Relaxed crystal structures

BiBO3 (P213), relaxed in r2SCAN:
{"group": "P2_13", "cell": {"a": 7.672}, "sites": [["Bi", "4a", 0.6949, 0.6949, 0.6949], ["B", "4a", 0.0713, 0.0713, 0.0713], ["O", "12b", -0.0105, 0.2181, 0.0099]]}

BiBAsO3(BO3) (P213), relaxed in r2SCAN:
{"group": "P2_13", "cell": {"a": 7.984}, "sites": [["Bi", "4a", 0.6716, 0.6716, 0.6716], ["As", "4a", 0.326, 0.326, 0.326], ["B", "4a", 0.0984, 0.0984, 0.0984], ["B", "4a", 0.8921, 0.8921, 0.8921], ["O", "12b", 0.0301, 0.2381, 0.0252], ["O", "12b", 0.9885, 0.7535, 0.929]]}

BiBO3 (R-3), relaxed in r2SCAN:
{"group": "R-3", "cell": {"a": 22.898, "c": 3.702}, "sites": [["Bi", "18f", 0.2392, 0.0654, 0.4304], ["B", "18f", 0.2744, 0.2016, 0.9671], ["O", "18f", 0.2694, 0.1386, -0.0291], ["O", "18f", 0.2172, 0.2064, 1.024], ["O", "18f", 0.3336, 0.2582, 0.8861]]}

BiAl(AsO3)(BO3) (P1), relaxed in r2SCAN:
{"group": "P1", "cell": {"a": 4.678, "b": 4.805, "c": 7.147, "alpha": 107.14, "beta": 93.1, "gamma": 73.06}, "sites": [["Bi", "1a", 0, 0, 0], ["As", "1a", 0.1196, 0.6035, 0.3536], ["Al", "1a", 0.8551, 0.2836, 0.5737], ["B", "1a", 0.4039, 0.188, 0.781], ["O", "1a", 0.9179, 0.4647, 0.1446], ["O", "1a", 0.8802, 0.6218, 0.5421], ["O", "1a", -0.0361, -0.0065, 0.3479], ["O", "1a", 0.5375, 0.0826, 0.9325], ["O", "1a", 0.5141, 0.3233, 0.6746], ["O", "1a", 0.1134, 0.1636, 0.748]]}

BiAl(AsO3)(BO3) (P21), relaxed in r2SCAN:
{"group": "P2_1", "cell": {"a": 4.649, "b": 13.762, "c": 4.713, "beta": 109.2}, "sites": [["Bi", "2a", 0.1572, 0.489, 0.6667], ["As", "2a", 0.2056, 0.141, 0.8175], ["Al", "2a", 0.9802, 0.2632, 0.2269], ["B", "2a", 0.5439, 0.3657, 0.4085], ["O", "2a", 0.9528, 0.0407, 0.7868], ["O", "2a", 0.9813, 0.2379, 0.865], ["O", "2a", 0.086, 0.1494, 0.4109], ["O", "2a", 0.6964, 0.4426, 0.5758], ["O", "2a", 0.6343, 0.3096, 0.221], ["O", "2a", 0.2512, 0.3518, 0.4249]]}

BiGa2AsO6 (R3), relaxed in r2SCAN:
{"group": "R3", "cell": {"a": 5.012, "c": 19.67}, "sites": [["Bi", "3a", 0, 0, 0.1279], ["As", "3a", 0, 0, 0.9247], ["Ga", "3a", 0, 0, 0.3537], ["Ga", "3a", 0, 0, 0.6867], ["O", "9b", 0.3613, 0, 0.0744], ["O", "9b", 0.6742, 0.9995, 0.9637]]}

BiAl2AsO6 (P-1), relaxed in r2SCAN0:
{"group": "P-1", "cell": {"a": 9.655, "b": 4.809, "c": 7.259, "alpha": 70.8, "beta": 94.54, "gamma": 119.86}, "sites": [["Bi", "2i", 0.2246, 0.8169, 0.3139], ["As", "2i", 0.2725, 0.1542, 0.7414], ["Al", "2i", 0.4158, 0.6696, 0.0063], ["Al", "2i", 0.0828, 0.3367, 0.0063], ["O", "2i", 0.4226, 0.9189, 0.1587], ["O", "2i", 0.2363, 0.2773, 0.161], ["O", "2i", 0.0507, 0.5464, 0.1596], ["O", "2i", 0.0989, 0.0932, 0.857], ["O", "2i", 0.2618, 0.7581, 0.8606], ["O", "2i", 0.4255, 0.4195, 0.8574]]}

BiIn2AsO6 (R3), relaxed in HSEsol:
{"group": "R3", "cell": {"a": 5.314, "c": 19.733}, "sites": [["Bi", "3a", 0, 0, 0.1123], ["As", "3a", 0, 0, 0.9046], ["In", "3a", 0, 0, 0.3358], ["In", "3a", 0, 0, 0.6683], ["O", "9b", 0.3399, 0.0005, 0.061], ["O", "9b", 0.6947, 0.9987, 0.9429]]}
